Relaxed point defects in Cd2BeTe3 (Cmc21)

Each is one defect in a periodic cell, named by the atoms that it adds and removes. Nearby atoms may have rearranged, and its site needn't be the most stable one. Unless it was free, the lattice is the bulk crystal's, which may come from another functional.

One Te vacancy (Be8Cd16Te23, charge +2), loosely relaxed in r2SCAN+rVV10:
47
Lattice="0 7.6061 -7.1713 0 7.6061 7.1713 13.1422 0 0" pbc="T T T"
Te 6.614 8.566 -4.766
Te 4.668 5.204 -4.401
Te 8.55 5.213 -4.371
Te 11.208 8.965 -4.409
Be 6.61 6.431 -3.575
Cd 8.715 10.087 -3.599
Cd 10.983 6.3 -3.502
Cd 5.012 10.361 -3.458
Cd 2.148 5.712 -3.449
Be 12.641 10.535 -3.445
Te 13.07 2.829 -1.165
Te 6.59 6.607 -1.133
Te 13.094 10.421 -1.115
Te 4.635 2.446 -0.76
Te 8.528 2.41 -0.796
Te 1.954 6.215 -0.752
Te 4.573 9.984 -0.767
Te 8.531 10.009 -0.796
Te 11.149 13.809 -0.788
Te 11.146 6.194 -0.734
Te 1.991 13.759 -0.692
Cd 2.144 1.29 -0.624
Be 6.591 1.158 -0.067
Cd 10.985 1.288 -0.054
Be 13.117 4.986 -0.033
Cd 8.656 5.088 0.021
Cd 4.483 5.155 -0.014
Be 6.581 8.775 -0.034
Cd 2.077 8.92 -0.028
Cd 10.98 8.89 0.015
Be 13.095 12.608 -0.027
Cd 4.534 12.703 -0.038
Cd 8.672 12.7 -0.003
Te 0.059 4.812 2.445
Te 6.614 8.617 2.427
Te 13.042 12.427 2.433
Te 8.541 5.187 2.822
Te 4.564 5.293 2.795
Te 1.979 9.045 2.801
Te 11.151 8.996 2.806
Be 6.589 6.456 3.537
Be 13.095 10.235 3.518
Cd 11.018 6.311 3.576
Cd 4.532 10.092 3.561
Cd 8.687 10.129 3.578
Cd 2.085 6.345 3.664
Te 6.593 6.602 6.006

One Te vacancy (Be8Cd16Te23, charge -2), relaxed in r2SCAN+rVV10:
47
Lattice="0 7.6061 -7.1713 0 7.6061 7.1713 13.1422 0 0" pbc="T T T"
Te 6.552 8.558 -4.808
Te 0.172 4.932 -4.589
Te 8.557 5.126 -4.393
Te 4.432 5.357 -4.392
Te 10.993 9 -4.335
Cd 3.925 9.761 -4.184
Be 6.53 6.344 -3.742
Cd 11.044 6.237 -3.593
Cd 1.2 7.85 -3.556
Cd 8.509 10.141 -3.627
Be 13.026 9.988 -3.44
Te 6.578 6.554 -1.222
Te 4.523 9.948 -1.126
Te 0.262 2.703 -0.99
Te 1.973 6.215 -0.955
Te 0.031 10.422 -1.011
Te 4.699 2.406 -0.907
Te 8.646 2.346 -0.833
Te 8.55 9.97 -0.796
Te 11.196 13.793 -0.751
Te 11.219 6.14 -0.737
Te 1.987 13.948 -0.629
Be 6.49 8.769 -0.179
Be 6.628 1.157 -0.104
Cd 4.41 5.104 -0.051
Cd 8.675 5.074 -0.053
Cd 11.169 1.327 -0.008
Be 0.124 4.932 0.004
Cd 2.177 8.827 0.049
Cd 11.063 8.87 0.045
Cd 4.435 12.577 -0.005
Cd 8.671 12.702 -0.048
Be 0.039 12.621 0.118
Cd 2.476 1.337 0.746
Te 6.525 8.586 2.334
Te 0.185 4.597 2.532
Te 4.593 5.088 2.784
Te 8.602 5.25 2.78
Te 2.043 9.007 2.851
Te 11.286 8.976 2.877
Be 6.541 6.394 3.483
Cd 8.696 9.997 3.503
Cd 4.534 10.276 3.473
Cd 11.202 6.194 3.578
Cd 2.188 6.305 3.716
Be 0.117 10.295 3.654
Te 6.546 6.558 5.971

One Te vacancy (Be8Cd16Te23, charge +1, atomic moments summing to 0.3 μB), relaxed in r2SCAN+rVV10:
47
Lattice="0 7.6061 -7.1713 0 7.6061 7.1713 13.1422 0 0" pbc="T T T"
Te 6.614 8.557 -4.761
Te 8.571 5.186 -4.379
Te 11.198 8.955 -4.392
Te 4.598 5.216 -4.34
Cd 2.155 6.644 -3.81
Be 6.599 6.388 -3.621
Cd 8.695 10.091 -3.596
Cd 4.713 10.161 -3.557
Cd 11.042 6.243 -3.541
Be 12.704 10.498 -3.466
Te 6.584 6.581 -1.153
Te 0.02 2.78 -1.098
Te 13.122 10.404 -1.119
Te 1.945 6.223 -0.924
Te 8.528 2.386 -0.808
Te 4.551 9.965 -0.791
Te 8.53 9.987 -0.787
Te 11.165 13.805 -0.784
Te 4.591 2.409 -0.721
Te 11.146 6.176 -0.747
Te 1.992 13.737 -0.711
Be 6.577 1.148 -0.064
Cd 2.14 1.224 -0.092
Be 0.009 4.99 -0.067
Cd 4.418 5.16 -0.064
Cd 11.008 1.298 -0.048
Cd 8.654 5.071 0.01
Cd 2.078 8.841 0.015
Be 6.557 8.753 -0.049
Cd 11.004 8.882 0.01
Be 13.105 12.582 0.016
Cd 4.529 12.673 0.029
Cd 8.675 12.697 -0.022
Te 0.076 4.812 2.429
Te 6.553 8.595 2.431
Te 0.055 12.466 2.478
Te 4.558 5.2 2.763
Te 8.562 5.196 2.817
Te 1.987 9.026 2.821
Te 11.199 9.036 2.813
Be 6.564 6.406 3.526
Cd 8.674 10.082 3.55
Cd 11.054 6.332 3.568
Cd 4.481 10.114 3.61
Be 0.031 10.264 3.575
Cd 2.122 6.343 3.658
Te 6.568 6.58 6

One Te vacancy (Be8Cd16Te23, charge -1, atomic moments summing to 0.5 μB), relaxed in r2SCAN+rVV10:
47
Lattice="0 7.6061 -7.1713 0 7.6061 7.1713 13.1422 0 0" pbc="T T T"
Te 6.563 8.557 -4.778
Te 0.197 4.966 -4.609
Te 8.538 5.12 -4.401
Te 4.426 5.339 -4.347
Te 11.102 8.946 -4.345
Cd 4.017 9.766 -4.063
Be 6.528 6.334 -3.714
Cd 1.439 7.808 -3.729
Cd 11.03 6.175 -3.579
Cd 8.59 10.108 -3.606
Be 13.026 10.122 -3.482
Te 6.577 6.55 -1.204
Te 4.539 9.96 -1.088
Te 0.054 10.412 -1.06
Te 0.25 2.716 -0.981
Te 1.934 6.271 -1.035
Te 8.611 2.336 -0.824
Te 4.639 2.4 -0.808
Te 8.557 9.954 -0.784
Te 11.193 13.786 -0.76
Te 11.184 6.14 -0.737
Te 2 13.923 -0.636
Be 6.496 8.756 -0.151
Be 6.606 1.141 -0.081
Cd 4.368 5.157 -0.093
Cd 8.666 12.693 -0.058
Cd 11.147 1.316 -0.029
Be 0.092 4.965 -0.038
Cd 8.656 5.051 -0.032
Cd 11.075 8.87 0.029
Cd 4.454 12.584 0.04
Cd 2.189 8.839 0.061
Be 0.045 12.622 0.09
Cd 2.414 1.29 0.699
Te 6.497 8.561 2.363
Te 0.161 4.672 2.492
Te 4.541 5.056 2.75
Te 8.587 5.217 2.791
Te 2.036 9.017 2.854
Te 11.289 9.026 2.861
Be 6.516 6.35 3.491
Cd 8.677 9.988 3.506
Cd 4.513 10.253 3.534
Cd 11.16 6.253 3.573
Cd 2.178 6.324 3.713
Be 0.132 10.32 3.662
Te 6.528 6.548 5.978

One Te vacancy (Be8Cd16Te23, charge -3, atomic moments summing to 0.5 μB), relaxed in r2SCAN+rVV10:
47
Lattice="0 7.6061 -7.1713 0 7.6061 7.1713 13.1422 0 0" pbc="T T T"
Te 6.525 8.563 -4.795
Te 0.211 4.936 -4.63
Te 8.577 5.149 -4.381
Te 10.978 9.018 -4.35
Te 4.437 5.369 -4.335
Cd 3.809 9.658 -4.028
Be 6.543 6.368 -3.727
Cd 11.106 6.259 -3.627
Cd 1.332 8.016 -3.639
Cd 8.494 10.126 -3.64
Be 13.011 9.997 -3.454
Te 6.581 6.563 -1.195
Te 0.201 2.736 -1.09
Te 1.981 6.219 -0.99
Te 4.598 9.98 -0.982
Te 0.032 10.412 -1.023
Te 4.639 2.372 -0.862
Te 8.627 2.349 -0.806
Te 11.212 6.145 -0.763
Te 8.556 9.974 -0.794
Te 11.198 13.794 -0.765
Te 1.989 13.883 -0.728
Be 6.6 1.158 -0.088
Be 0.12 4.938 -0.052
Be 6.523 8.772 -0.099
Cd 11.175 1.334 -0.022
Cd 4.397 5.086 -0.044
Cd 8.678 5.078 -0.041
Cd 2.206 8.826 0.036
Cd 11.066 8.87 0.014
Cd 8.67 12.706 -0.042
Be 0.052 12.605 0.08
Cd 4.417 12.597 0.054
Cd 2.301 1.299 0.783
Te 6.542 8.593 2.395
Te 0.189 4.579 2.476
Te 4.646 5.041 2.782
Te 8.613 5.249 2.792
Te 2.042 8.989 2.842
Te 11.277 8.966 2.843
Be 6.543 6.392 3.498
Cd 8.712 10.019 3.528
Cd 4.521 10.281 3.52
Cd 11.229 6.182 3.56
Be 0.094 10.309 3.588
Cd 2.231 6.248 3.651
Te 6.538 6.555 5.988

One Cd vacancy (Be8Cd15Te24, charge -2), relaxed in r2SCAN+rVV10:
47
Lattice="0 7.6061 -7.1713 0 7.6061 7.1713 13.1422 0 0" pbc="T T T"
Te 6.545 8.63 -4.736
Te 1.931 9.031 -4.654
Te 4.583 5.194 -4.383
Te 8.548 5.215 -4.372
Te 11.172 9.024 -4.391
Cd 11.074 6.307 -3.629
Be 6.549 6.436 -3.642
Cd 2.113 6.457 -3.624
Cd 4.307 10.064 -3.643
Cd 8.67 10.093 -3.61
Be 0.081 10.196 -3.649
Te 0.031 10.382 -1.157
Te 0.204 2.734 -1.116
Te 6.542 6.574 -1.143
Te 8.59 2.357 -0.77
Te 1.999 6.186 -0.8
Te 11.177 6.185 -0.799
Te 4.593 10.012 -0.813
Te 8.547 9.987 -0.78
Te 11.179 13.79 -0.776
Te 4.439 2.229 -0.684
Te 1.92 14.024 -0.686
Be 6.531 1.212 -0.084
Cd 11.197 1.349 -0.073
Be 0.019 4.906 -0.095
Cd 4.457 4.93 -0.05
Be 0.09 12.584 -0.076
Cd 4.31 12.742 -0.057
Cd 8.676 5.082 -0.034
Be 6.549 8.771 -0.042
Cd 2.128 8.875 0.021
Cd 11.062 8.897 -0.016
Cd 8.671 12.719 -0.031
Te 0.025 4.813 2.429
Te 6.536 8.625 2.447
Te 0.041 12.417 2.432
Te 4.578 5.206 2.787
Te 8.552 5.216 2.796
Te 1.976 9.007 2.815
Te 11.172 9.029 2.809
Be 6.552 6.424 3.543
Cd 11.072 6.301 3.577
Cd 8.664 10.101 3.583
Be 0.008 10.272 3.624
Cd 2.1 6.302 3.718
Cd 4.446 10.122 3.728
Te 6.547 6.581 6.028

One Cd vacancy (Be8Cd15Te24, charge -1, atomic moments summing to 0.6 μB), relaxed in r2SCAN+rVV10:
47
Lattice="0 7.6061 -7.1713 0 7.6061 7.1713 13.1422 0 0" pbc="T T T"
Te 6.546 8.629 -4.729
Te 1.929 9.028 -4.691
Te 4.578 5.197 -4.372
Te 8.542 5.209 -4.369
Te 11.165 9.022 -4.384
Cd 4.303 10.051 -3.651
Be 0.07 10.18 -3.653
Cd 11.059 6.304 -3.637
Be 6.545 6.435 -3.634
Cd 2.109 6.462 -3.628
Cd 8.66 10.096 -3.604
Te 0.051 10.396 -1.167
Te 0.151 2.741 -1.132
Te 6.545 6.581 -1.141
Te 8.577 2.375 -0.778
Te 2.029 6.199 -0.8
Te 11.216 6.152 -0.81
Te 4.593 10.03 -0.82
Te 8.555 9.976 -0.776
Te 11.165 13.787 -0.782
Te 4.429 2.216 -0.681
Te 1.919 14.003 -0.705
Be 6.541 1.218 -0.062
Cd 11.149 1.33 -0.057
Be 0.083 4.936 -0.048
Cd 4.483 4.929 -0.049
Cd 8.687 5.1 -0.031
Be 6.551 8.782 -0.034
Cd 2.142 8.892 0.023
Cd 11.082 8.895 -0.037
Be 0.067 12.608 -0.047
Cd 8.663 12.703 -0.02
Cd 4.354 12.76 -0.032
Te 0.031 4.808 2.444
Te 6.53 8.622 2.447
Te 0.039 12.417 2.443
Te 4.573 5.194 2.792
Te 8.543 5.214 2.795
Te 1.98 9.014 2.817
Te 11.165 9.016 2.788
Be 6.542 6.422 3.546
Cd 11.054 6.297 3.57
Cd 8.657 10.094 3.573
Be 13.132 10.249 3.602
Cd 2.105 6.311 3.686
Cd 4.456 10.121 3.731
Te 6.553 6.59 6.028

One Be vacancy (Be7Cd16Te24, charge -2), relaxed in r2SCAN+rVV10:
47
Lattice="0 7.6061 -7.1713 0 7.6061 7.1713 13.1422 0 0" pbc="T T T"
Te 6.572 8.595 -4.75
Te 4.601 5.178 -4.4
Te 8.538 5.178 -4.397
Te 1.899 9.075 -4.329
Te 11.237 9.069 -4.339
Be 6.57 6.407 -3.66
Cd 10.989 6.421 -3.653
Cd 4.395 10.017 -3.651
Cd 2.151 6.421 -3.648
Cd 8.748 10.018 -3.648
Te 6.569 6.567 -1.162
Te 0 10.45 -1.159
Te 13.139 2.802 -1.108
Te 4.585 2.389 -0.786
Te 8.547 2.391 -0.78
Te 1.987 6.239 -0.817
Te 11.15 6.24 -0.821
Te 4.581 9.971 -0.803
Te 8.555 9.972 -0.801
Te 1.946 13.8 -0.799
Te 11.188 13.795 -0.804
Be 6.567 1.169 -0.053
Be 6.569 8.772 -0.067
Cd 4.43 12.684 -0.056
Cd 8.703 12.686 -0.052
Be 13.14 5.049 -0.027
Cd 4.432 5.104 0.011
Cd 8.706 5.107 0.016
Cd 2.014 8.961 0.014
Cd 11.124 8.962 0.008
Be -0.001 12.518 0.047
Cd 2.099 1.271 0.095
Cd 11.029 1.264 0.083
Te 13.138 4.768 2.374
Te 6.569 8.591 2.424
Te 0 12.454 2.518
Te 4.578 5.184 2.828
Te 8.561 5.182 2.83
Te 1.973 9.018 2.84
Te 11.162 9.022 2.836
Cd 2.005 6.266 3.524
Cd 11.13 6.27 3.517
Be 6.57 6.401 3.525
Cd 4.466 10.094 3.574
Cd 8.669 10.093 3.58
Be -0.001 10.262 3.599
Te 6.568 6.583 6.012

One Be vacancy (Be7Cd16Te24, charge -1, atomic moments summing to 0.6 μB), relaxed in r2SCAN+rVV10:
47
Lattice="0 7.6061 -7.1713 0 7.6061 7.1713 13.1422 0 0" pbc="T T T"
Te 6.581 8.584 -4.752
Te 4.581 5.193 -4.394
Te 8.563 5.196 -4.391
Te 1.898 9.111 -4.348
Te 11.25 9.122 -4.348
Be 6.574 6.395 -3.651
Cd 2.134 6.426 -3.623
Cd 11.016 6.422 -3.629
Cd 4.416 10.017 -3.65
Cd 8.729 10.031 -3.642
Te 6.569 6.574 -1.162
Te 13.138 10.464 -1.177
Te -0.001 2.781 -1.118
Te 4.591 2.393 -0.798
Te 8.544 2.396 -0.793
Te 1.98 6.244 -0.789
Te 11.156 6.247 -0.801
Te 4.578 9.972 -0.807
Te 8.554 9.972 -0.801
Te 1.945 13.792 -0.777
Te 11.181 13.8 -0.784
Be 6.568 1.171 -0.054
Be 13.136 5.013 -0.062
Be 6.565 8.774 -0.063
Cd 4.444 5.103 0
Cd 8.693 5.108 0.002
Cd 2.014 8.983 0.002
Cd 11.118 8.984 -0.001
Cd 4.439 12.681 -0.049
Cd 8.69 12.684 -0.049
Cd 2.121 1.275 0.071
Cd 11.015 1.279 0.065
Be 13.13 12.532 0.054
Te 13.13 4.737 2.368
Te 6.571 8.598 2.425
Te 0.002 12.453 2.519
Te 4.587 5.176 2.816
Te 8.547 5.181 2.818
Te 1.958 8.984 2.832
Te 11.179 8.993 2.825
Be 6.568 6.408 3.537
Cd 2.049 6.235 3.563
Cd 11.084 6.246 3.553
Cd 4.457 10.087 3.563
Cd 8.684 10.089 3.571
Be 0.001 10.236 3.6
Te 6.565 6.585 6.016

One interstitial Te atom (Be8Cd16Te25, charge -2), loosely relaxed in r2SCAN+rVV10:
49
Lattice="0 7.6061 -7.1713 0 7.6061 7.1713 13.1422 0 0" pbc="T T T"
Te 6.554 8.605 -4.808
Te 8.43 5.323 -4.471
Te 12.646 8.097 -4.505
Te 4.379 5.399 -4.282
Te 2.588 9.421 -4.284
Cd 1.757 6.599 -3.68
Be 0.367 10.19 -3.681
Cd 10.977 6.09 -3.585
Be 6.444 6.497 -3.57
Cd 8.375 10.262 -3.504
Cd 4.971 10.535 -3.536
Te 13.078 2.722 -1.193
Te 13.136 10.367 -1.229
Te 8.318 2.353 -1.143
Te 6.685 6.577 -1.117
Te 1.941 6.18 -0.868
Te 11.097 13.699 -0.851
Te 4.442 2.448 -0.791
Te 11.101 6.125 -0.768
Te 8.533 10 -0.755
Te 4.59 10.076 -0.784
Te 1.855 13.842 -0.692
Cd 10.825 1.181 -0.168
Be 6.436 1.251 -0.116
Be 13.133 4.941 -0.073
Cd 4.481 5.176 -0.09
Be 6.518 8.777 -0.081
Cd 11.062 8.847 -0.095
Cd 2.086 8.87 -0.066
Cd 8.543 12.767 -0.117
Be 13.068 12.474 -0.008
Cd 4.325 12.736 0.108
Cd 1.963 1.336 0.204
Cd 8.853 4.731 0.301
Te 10.433 2.865 1.976
Te 0.131 4.823 2.442
Te 6.436 8.874 2.381
Te 13.068 12.087 2.401
Te 4.595 5.501 2.728
Te 11.118 8.829 2.737
Te 2.007 8.942 2.761
Te 8.227 5.5 2.969
Cd 8.707 10.207 3.294
Cd 10.951 6.085 3.478
Be 13.116 10.005 3.501
Be 6.388 6.82 3.603
Cd 4.337 10.31 3.596
Cd 2.1 6.301 3.678
Te 6.359 6.658 6.064

One interstitial Te atom (Be8Cd16Te25, charge -1, atomic moments summing to 0.6 μB), loosely relaxed in r2SCAN+rVV10:
49
Lattice="0 7.6061 -7.1713 0 7.6061 7.1713 13.1422 0 0" pbc="T T T"
Te 6.546 8.581 -4.82
Te 8.459 5.31 -4.468
Te 12.432 8.215 -4.474
Te 4.422 5.349 -4.3
Te 2.513 9.288 -4.3
Cd 1.81 6.562 -3.68
Be 6.468 6.465 -3.611
Be 0.378 10.187 -3.609
Cd 10.96 6.086 -3.484
Cd 8.363 10.212 -3.49
Cd 4.886 10.422 -3.537
Te 13.09 2.748 -1.185
Te 0.002 10.39 -1.18
Te 8.288 2.441 -1.11
Te 6.595 6.606 -1.144
Te 1.906 6.204 -0.858
Te 4.452 2.432 -0.792
Te 4.59 10.067 -0.775
Te 11.111 13.731 -0.85
Te 11.088 6.113 -0.688
Te 8.54 9.999 -0.75
Te 1.896 13.835 -0.709
Cd 10.791 1.237 -0.327
Be 6.445 1.233 -0.118
Cd 4.424 5.154 -0.084
Be 6.526 8.793 -0.065
Cd 11.064 8.855 -0.079
Cd 8.577 12.76 -0.109
Be 13.134 4.933 -0.029
Cd 2.094 8.887 -0.031
Be 13.094 12.533 -0.013
Cd 1.986 1.323 0.135
Cd 8.63 4.943 0.145
Cd 4.375 12.737 0.087
Te 10.457 2.74 1.991
Te 6.46 8.797 2.388
Te 13.101 12.218 2.426
Te 0.14 4.802 2.472
Te 4.605 5.41 2.732
Te 11.144 8.913 2.754
Te 2.009 8.97 2.784
Te 8.328 5.425 2.91
Cd 8.679 10.198 3.313
Cd 11.011 6.164 3.484
Be 0.01 10.097 3.516
Be 6.438 6.709 3.562
Cd 4.386 10.268 3.59
Cd 2.124 6.319 3.658
Te 6.42 6.644 6.031

One interstitial Cd atom (Be8Cd17Te24, charge +2), relaxed in r2SCAN+rVV10:
49
Lattice="0 7.6061 -7.1713 0 7.6061 7.1713 13.1422 0 0" pbc="T T T"
Te 6.571 8.594 -4.79
Te 4.584 5.223 -4.383
Te 8.565 5.225 -4.373
Te 1.986 9.034 -4.387
Te 11.152 9.039 -4.39
Cd 2.095 6.331 -3.665
Cd 11.055 6.338 -3.669
Be 6.573 6.436 -3.654
Cd 4.499 10.101 -3.661
Cd 8.639 10.103 -3.656
Be 0 10.142 -3.595
Te -0.001 2.753 -1.175
Te 6.573 6.592 -1.187
Te 0 10.387 -1.141
Te 4.573 2.385 -0.825
Te 8.566 2.385 -0.82
Te 1.988 6.193 -0.808
Te 11.156 6.198 -0.813
Te 4.675 10.054 -0.849
Te 8.455 10.063 -0.845
Te 1.977 13.784 -0.75
Te 11.168 13.786 -0.752
Be 6.568 1.179 -0.087
Be 0.001 4.898 -0.095
Be 6.569 8.745 -0.069
Cd 2.258 9.01 -0.132
Cd 10.873 9.019 -0.141
Cd 2.109 1.282 -0.02
Cd 11.031 1.281 -0.024
Cd 4.516 5.078 -0.03
Cd 8.63 5.08 -0.026
Be 0.002 12.575 -0.029
Cd 4.494 12.743 -0.017
Cd 8.652 12.752 -0.006
Cd 13.14 7.498 1.196
Te 0.001 4.788 2.44
Te 6.573 8.58 2.388
Te 0.002 12.404 2.438
Te 4.616 5.196 2.764
Te 8.526 5.198 2.767
Te 1.997 8.996 2.794
Te 11.146 9.003 2.778
Be 6.571 6.423 3.532
Be 0.001 10.242 3.541
Cd 4.587 10.149 3.554
Cd 8.553 10.15 3.564
Cd 2.185 6.241 3.656
Cd 10.955 6.248 3.652
Te 6.573 6.614 5.987

One interstitial Be atom (Be9Cd16Te24, charge +2), relaxed in r2SCAN+rVV10:
49
Lattice="0 7.6061 -7.1713 0 7.6061 7.1713 13.1422 0 0" pbc="T T T"
Te 6.572 8.601 -4.769
Te 4.592 5.236 -4.4
Te 8.549 5.235 -4.399
Te 1.941 9.027 -4.379
Te 11.203 9.027 -4.394
Cd 2.108 6.242 -3.582
Cd 11.035 6.242 -3.592
Be 6.572 6.439 -3.643
Cd 4.534 10.156 -3.628
Cd 8.606 10.156 -3.625
Be 0.003 10.248 -3.406
Te 6.574 6.59 -1.186
Te 0.005 2.723 -0.994
Te 0.003 10.356 -1.028
Te 4.642 2.414 -0.823
Te 8.507 2.408 -0.819
Te 1.977 6.171 -0.782
Te 11.169 6.167 -0.792
Te 4.585 9.962 -0.832
Te 8.556 9.966 -0.831
Te 1.986 13.719 -0.754
Te 11.158 13.716 -0.766
Be 6.574 1.139 -0.064
Cd 2.276 1.183 -0.106
Cd 10.876 1.176 -0.115
Cd 4.487 5.112 -0.054
Cd 8.659 5.108 -0.053
Be 6.572 8.757 -0.086
Be 0.003 4.992 -0.041
Cd 2.151 8.856 0.031
Cd 10.989 8.851 0.012
Be 0 12.554 0
Cd 4.521 12.653 -0.035
Cd 8.625 12.659 -0.03
Be -0.001 2.486 1.502
Te 6.572 8.63 2.392
Te 0.002 4.822 2.498
Te 0.002 12.378 2.468
Te 4.626 5.216 2.748
Te 8.513 5.217 2.749
Te 2.004 8.972 2.844
Te 11.137 8.974 2.827
Be 13.141 10.145 3.356
Be 6.57 6.466 3.521
Cd 4.504 10.146 3.536
Cd 8.64 10.142 3.54
Cd 2.219 6.288 3.636
Cd 10.922 6.294 3.622
Te 6.573 6.586 5.987

One interstitial Be atom (Be9Cd16Te24, charge +1, atomic moments summing to 0.5 μB), relaxed in r2SCAN+rVV10:
49
Lattice="0 7.6061 -7.1713 0 7.6061 7.1713 13.1422 0 0" pbc="T T T"
Te 6.582 8.595 -4.768
Te 4.603 5.225 -4.375
Te 8.544 5.228 -4.381
Te 1.949 9.015 -4.413
Te 11.187 9.031 -4.414
Cd 2.117 6.277 -3.572
Cd 11.038 6.272 -3.617
Be 6.574 6.439 -3.638
Cd 4.505 10.108 -3.632
Cd 8.632 10.12 -3.611
Be 0.009 10.247 -3.497
Te 6.576 6.589 -1.173
Te 13.137 10.349 -1.074
Te 0.01 2.74 -1.037
Te 4.648 2.408 -0.813
Te 8.502 2.414 -0.823
Te 1.977 6.172 -0.761
Te 11.172 6.172 -0.803
Te 4.596 9.974 -0.821
Te 8.548 9.97 -0.805
Te 1.987 13.705 -0.769
Te 11.151 13.707 -0.746
Be 6.582 1.139 -0.061
Cd 2.261 1.177 -0.121
Cd 10.885 1.184 -0.139
Be 6.57 8.758 -0.078
Be -0.001 4.999 -0.025
Cd 4.488 5.105 -0.036
Cd 8.67 5.11 -0.032
Cd 2.139 8.874 0.021
Cd 11.003 8.857 0.018
Be 0.003 12.533 -0.006
Cd 4.513 12.655 -0.01
Cd 8.618 12.66 -0.014
Be 13.129 2.487 1.439
Te 6.565 8.594 2.4
Te 13.131 4.848 2.503
Te 0.017 12.385 2.468
Te 4.614 5.196 2.77
Te 8.531 5.203 2.775
Te 2 9.005 2.841
Te 11.142 8.999 2.834
Be 13.138 10.174 3.42
Be 6.571 6.431 3.523
Cd 4.511 10.133 3.542
Cd 8.629 10.13 3.53
Cd 2.185 6.312 3.612
Cd 10.958 6.318 3.634
Te 6.566 6.581 5.994

Te in place of one Cd atom (Be8Cd15Te25, charge +2), relaxed in r2SCAN+rVV10:
48
Lattice="0 7.6061 -7.1713 0 7.6061 7.1713 13.1422 0 0" pbc="T T T"
Te 6.603 8.597 -4.725
Te 8.542 5.212 -4.37
Te 11.151 9.027 -4.384
Te 4.606 5.217 -4.35
Te 2.011 9.011 -4.301
Be 13.091 10.273 -3.685
Cd 2.097 6.202 -3.597
Cd 11.004 6.331 -3.618
Be 6.588 6.43 -3.61
Cd 8.674 10.138 -3.574
Cd 4.596 10.155 -3.582
Te 12.937 2.876 -1.152
Te 0.049 10.39 -1.2
Te 6.604 6.595 -1.149
Te 8.502 2.427 -0.819
Te 4.753 2.489 -0.795
Te 1.979 6.213 -0.791
Te 11.188 6.181 -0.819
Te 4.587 9.964 -0.781
Te 8.559 9.983 -0.778
Te 1.996 13.599 -0.794
Te 11.144 13.779 -0.813
Be 6.631 1.111 0.001
Cd 10.911 1.223 0.01
Te 2.161 1.255 -0.046
Be 0.013 5.034 -0.009
Cd 8.699 5.118 0.008
Cd 4.477 5.238 0.036
Be 6.586 8.769 -0.04
Cd 11.051 8.891 -0.041
Be 13.053 12.548 -0.015
Cd 4.603 12.641 0.032
Cd 8.665 12.675 0.004
Cd 2.105 8.901 0.057
Te 13.132 4.839 2.431
Te 6.578 8.617 2.432
Te 13.102 12.423 2.428
Te 4.59 5.234 2.826
Te 8.532 5.215 2.797
Te 11.158 9.012 2.77
Te 1.959 9.037 2.873
Cd 2.096 6.317 3.527
Be 6.581 6.451 3.54
Cd 4.483 10.109 3.506
Cd 8.682 10.119 3.542
Be 13.095 10.248 3.524
Cd 11.002 6.325 3.551
Te 6.585 6.592 6.015

Te in place of one Cd atom (Be8Cd15Te25, charge +1, atomic moments summing to 0.6 μB), relaxed in r2SCAN+rVV10:
48
Lattice="0 7.6061 -7.1713 0 7.6061 7.1713 13.1422 0 0" pbc="T T T"
Te 6.561 8.629 -4.757
Te 8.519 5.22 -4.384
Te 4.574 5.26 -4.383
Te 11.119 9.025 -4.39
Te 1.935 9.035 -4.158
Cd 2.074 6.237 -3.553
Cd 10.994 6.33 -3.61
Be 6.568 6.456 -3.638
Cd 4.531 10.145 -3.564
Cd 8.645 10.135 -3.596
Be 13.026 10.287 -3.634
Te 13.099 2.826 -1.159
Te 6.606 6.602 -1.168
Te 13.118 10.366 -1.156
Te 4.814 2.563 -0.883
Te 1.956 13.523 -0.882
Te 8.601 2.395 -0.801
Te 1.957 6.208 -0.756
Te 11.171 6.183 -0.812
Te 4.601 9.956 -0.767
Te 8.549 10.003 -0.792
Te 11.14 13.789 -0.804
Be 6.648 1.182 -0.048
Cd 11.071 1.27 -0.024
Be 13.129 4.973 -0.041
Cd 8.689 5.094 -0.011
Cd 4.473 5.239 0.019
Be 6.598 8.765 -0.045
Cd 2.091 8.912 0.031
Cd 11.009 8.871 -0.01
Be 13.04 12.528 -0.016
Cd 4.546 12.652 -0.007
Cd 8.652 12.702 -0.014
Te 2.553 0.998 0.191
Te 13.097 4.825 2.421
Te 6.579 8.621 2.425
Te 13.102 12.435 2.435
Te 4.585 5.226 2.815
Te 8.523 5.224 2.791
Te 1.951 9.046 2.842
Te 11.151 9.026 2.792
Cd 2.072 6.324 3.474
Be 6.567 6.454 3.54
Cd 4.464 10.142 3.456
Cd 10.999 6.332 3.563
Cd 8.67 10.128 3.563
Be 13.095 10.267 3.56
Te 6.562 6.618 6.014

Te in place of one Be atom (Be7Cd16Te25, charge +2), relaxed in r2SCAN+rVV10:
48
Lattice="0 7.6061 -7.1713 0 7.6061 7.1713 13.1422 0 0" pbc="T T T"
Te 6.564 8.581 -4.767
Te 10.815 8.84 -4.564
Te 2.321 8.848 -4.536
Te 4.645 5.192 -4.394
Te 8.487 5.192 -4.394
Cd 2.169 6.165 -3.579
Cd 10.954 6.183 -3.573
Be 6.569 6.442 -3.607
Te -0.001 10.255 -3.626
Cd 4.643 10.2 -3.535
Cd 8.503 10.184 -3.538
Te 6.573 6.61 -1.158
Te 13.138 2.81 -1.132
Te 4.64 2.411 -0.813
Te 8.505 2.4 -0.809
Te 2.022 6.193 -0.817
Te 11.112 6.194 -0.809
Te 4.624 10.016 -0.767
Te 8.531 10.018 -0.769
Te 1.982 13.749 -0.752
Te 11.154 13.73 -0.781
Te 0.025 10.322 -0.675
Cd 10.99 1.258 -0.252
Cd 2.154 1.284 -0.231
Be -0.001 5.042 -0.186
Be 6.57 1.151 -0.061
Cd 4.506 5.089 -0.032
Cd 8.629 5.081 -0.026
Be 6.581 8.769 -0.048
Cd 4.509 12.716 -0.014
Cd 8.626 12.72 -0.013
Cd 2.283 8.8 0.119
Cd 10.886 8.814 0.087
Be 13.141 12.639 0.053
Te 0.001 5.239 2.276
Te 6.572 8.594 2.406
Te 13.13 12.443 2.499
Te 4.61 5.228 2.772
Te 8.521 5.218 2.773
Te 2.01 9.059 2.885
Te 11.133 9.069 2.86
Be 6.57 6.451 3.531
Cd 10.897 6.394 3.629
Cd 4.539 10.121 3.562
Cd 8.601 10.12 3.569
Be -0.001 10.248 3.564
Cd 2.234 6.381 3.659
Te 6.566 6.604 5.989
